Relaxed structures: Pnma YAlO3(100) on Fd-3m C(110)

1 cell of YAlO3(100) on 4 of C(110), with [001] along [1-10]; the film is strained by −2.6% and −3.3% in the plane and +2.7% along its normal. The learned potential PET-MAD placed the film on the substrate, for up to three pairs of terminations. DFT then relaxed up to 6 Å on each side of the interface, with the rest of the substrate held and the rest of the film rigid, and the same atoms of each slab alone.

The interface (14 Al, 88 C, 8 H, 42 O and 14 Y atoms), relaxed in r2SCAN+rVV10:
166
Lattice="5.0329 0 0 0 7.1176 0 0 0 46.08" pbc="T T F"
H 2.515 1.197 6.576
H 5.032 1.197 6.576
H 1.258 3.25 6.576
H 3.774 3.25 6.576
H 2.515 4.755 6.576
H 5.032 4.755 6.576
H 1.258 6.809 6.576
H 3.774 6.809 6.576
C 0 1.797 7.487
C 2.516 1.797 7.487
C 1.258 2.65 7.487
C 3.775 2.65 7.487
C 0 5.356 7.487
C 2.516 5.356 7.487
C 1.258 6.209 7.487
C 3.775 6.209 7.487
C 1.258 0.003 8.715
C 3.774 0.003 8.715
C 0 0.886 8.716
C 2.516 0.886 8.716
C 1.258 3.561 8.715
C 3.774 3.561 8.715
C 0 4.444 8.716
C 2.516 4.444 8.716
C 0 1.778 9.972
C 2.517 1.778 9.972
C 1.258 2.669 9.971
C 3.774 2.669 9.971
C 0 5.337 9.972
C 2.517 5.337 9.972
C 1.258 6.228 9.971
C 3.774 6.228 9.971
C 1.258 0 11.226
C 3.775 0 11.226
C 0 0.89 11.226
C 2.517 0.89 11.226
C 1.258 3.559 11.226
C 3.775 3.559 11.226
C 0 4.449 11.226
C 2.517 4.449 11.226
C 0 1.779 12.484
C 2.517 1.779 12.484
C 1.258 2.669 12.484
C 3.775 2.669 12.484
C 0 5.338 12.484
C 2.517 5.338 12.484
C 1.258 6.228 12.484
C 3.775 6.228 12.484
C 1.258 0 13.742
C 3.775 0 13.742
C 0 0.89 13.742
C 2.517 0.89 13.742
C 1.258 3.559 13.742
C 3.775 3.559 13.742
C 0 4.449 13.742
C 2.517 4.449 13.742
C 0 1.779 15.001
C 2.517 1.779 15.001
C 1.258 2.669 15.001
C 3.775 2.669 15.001
C 0 5.338 15.001
C 2.517 5.338 15.001
C 1.258 6.228 15.001
C 3.775 6.228 15.001
C 1.258 0 16.259
C 3.775 0 16.259
C 0 0.89 16.259
C 2.517 0.89 16.259
C 1.258 3.559 16.259
C 3.775 3.559 16.259
C 0 4.449 16.259
C 2.517 4.449 16.259
C 2.521 1.777 17.517
C 5.029 1.789 17.492
C 1.26 2.671 17.526
C 3.771 2.671 17.53
C 2.518 5.332 17.52
C 5.03 5.347 17.497
C 1.261 6.231 17.523
C 3.771 6.225 17.533
C 1.262 0.026 18.774
C 3.778 0.01 18.795
C 2.521 0.888 18.814
C 5.024 0.88 18.769
C 1.258 3.575 18.79
C 3.772 3.568 18.797
C 2.509 4.447 18.817
C 5.024 4.435 18.787
C 4.992 1.901 19.815
C 4.983 5.473 19.82
C 2.531 1.802 20.004
C 1.252 2.584 20.039
C 2.514 5.364 20.01
C 1.236 6.203 20.025
C 3.773 2.611 20.118
C 3.765 6.16 20.13
O 1.16 3.17 21.313
O 1.137 6.901 21.26
Al 4.569 3.121 22.254
Y 2.017 4.957 22.328
Al 4.571 6.749 22.252
O 4.313 1.367 22.38
O 4.804 4.935 22.392
Y 2.08 1.388 22.565
O 3.136 3.401 23.423
O 3.155 6.482 23.442
O 0.645 2.928 23.887
O 0.663 6.932 23.871
Y 4.557 4.934 24.681
O 2.498 1.379 24.912
Al 2.114 3.135 25.032
Al 2.119 6.737 25.03
O 1.741 4.935 25.087
Y 4.697 1.371 25.265
O 3.618 3.461 26.114
O 3.618 6.409 26.118
O 1.094 2.857 26.611
O 1.093 7.013 26.607
Y 2.186 4.934 27.37
O 4.213 1.376 27.595
Al 4.63 3.155 27.716
Al 4.629 6.714 27.716
O 0.015 4.935 27.837
Y 2.041 1.375 28.062
O 3.127 3.466 28.825
O 3.127 6.402 28.827
O 0.611 2.844 29.331
O 0.611 7.025 29.331
Y 4.558 4.934 30.095
O 2.531 1.376 30.32
Al 2.113 3.155 30.441
Al 2.114 6.714 30.44
O 1.696 4.935 30.561
Y 4.702 1.376 30.787
O 3.617 3.466 31.549
O 3.616 6.402 31.552
O 1.1 2.843 32.056
O 1.1 7.025 32.055
Y 2.186 4.934 32.819
O 4.213 1.376 33.045
Al 4.63 3.155 33.165
Al 4.629 6.714 33.165
O 0.015 4.935 33.286
Y 2.041 1.375 33.511
O 3.127 3.466 34.274
O 3.127 6.402 34.277
O 0.614 2.842 34.774
O 0.614 7.027 34.774
Y 4.564 4.935 35.524
O 2.528 1.376 35.793
Al 2.108 3.163 35.908
Al 2.108 6.706 35.908
O 1.699 4.934 36.03
Y 4.751 1.375 36.263
O 3.637 3.435 36.95
O 3.635 6.433 36.953
O 1.073 2.86 37.521
O 1.072 7.008 37.521
Y 2.137 4.937 38.374
Al 4.504 3.234 38.547
Al 4.503 6.635 38.549
O 4.507 1.376 38.761
O 0.011 4.934 38.873
Y 2.137 1.378 38.993
O 2.978 3.287 39.543
O 2.978 6.585 39.546

The strained slab of Pnma YAlO3(100) alone (14 Al, 42 O and 14 Y atoms), relaxed in r2SCAN+rVV10:
70
Lattice="5.0329 0 0 0 7.1176 0 0 0 32" pbc="T T F"
O 1.228 3.016 6.899
O 1.228 6.824 6.899
Y 2.082 4.92 7.429
O 4.202 1.361 7.558
O 4.728 4.92 7.676
Al 4.744 3.059 7.893
Al 4.744 6.781 7.893
Y 2.079 1.361 8.062
O 3.138 3.43 8.91
O 3.137 6.41 8.91
O 0.575 2.862 9.487
O 0.575 6.978 9.488
Y 4.49 4.92 10.168
O 2.508 1.361 10.409
Al 2.101 3.132 10.535
Al 2.101 6.708 10.535
O 1.683 4.92 10.635
Y 4.681 1.361 10.924
O 3.598 3.453 11.654
O 3.598 6.388 11.655
O 1.086 2.833 12.172
O 1.086 7.008 12.172
Y 2.165 4.92 12.929
O 4.192 1.361 13.154
Al 4.609 3.141 13.275
Al 4.608 6.699 13.275
O 5.027 4.92 13.396
Y 2.02 1.361 13.621
O 3.106 3.452 14.384
O 3.106 6.388 14.386
O 0.59 2.829 14.889
O 0.59 7.011 14.89
Y 4.537 4.92 15.654
O 2.51 1.362 15.879
Al 2.092 3.14 16
Al 2.093 6.7 15.999
O 1.675 4.92 16.12
Y 4.681 1.361 16.346
O 3.596 3.451 17.108
O 3.595 6.388 17.111
O 1.079 2.829 17.615
O 1.079 7.011 17.614
Y 2.165 4.92 18.378
O 4.192 1.361 18.604
Al 4.609 3.141 18.724
Al 4.608 6.699 18.724
O 5.027 4.92 18.845
Y 2.02 1.361 19.07
O 3.106 3.452 19.833
O 3.106 6.388 19.835
O 0.593 2.827 20.333
O 0.593 7.012 20.333
Y 4.543 4.92 21.083
O 2.507 1.361 21.352
Al 2.087 3.149 21.467
Al 2.087 6.691 21.467
O 1.678 4.92 21.589
Y 4.73 1.361 21.822
O 3.616 3.42 22.509
O 3.614 6.418 22.511
O 1.052 2.845 23.08
O 1.051 6.994 23.08
Y 2.116 4.922 23.933
Al 4.483 3.219 24.106
Al 4.482 6.62 24.108
O 4.486 1.361 24.32
O 5.023 4.92 24.431
Y 2.116 1.363 24.552
O 2.957 3.272 25.102
O 2.957 6.571 25.104
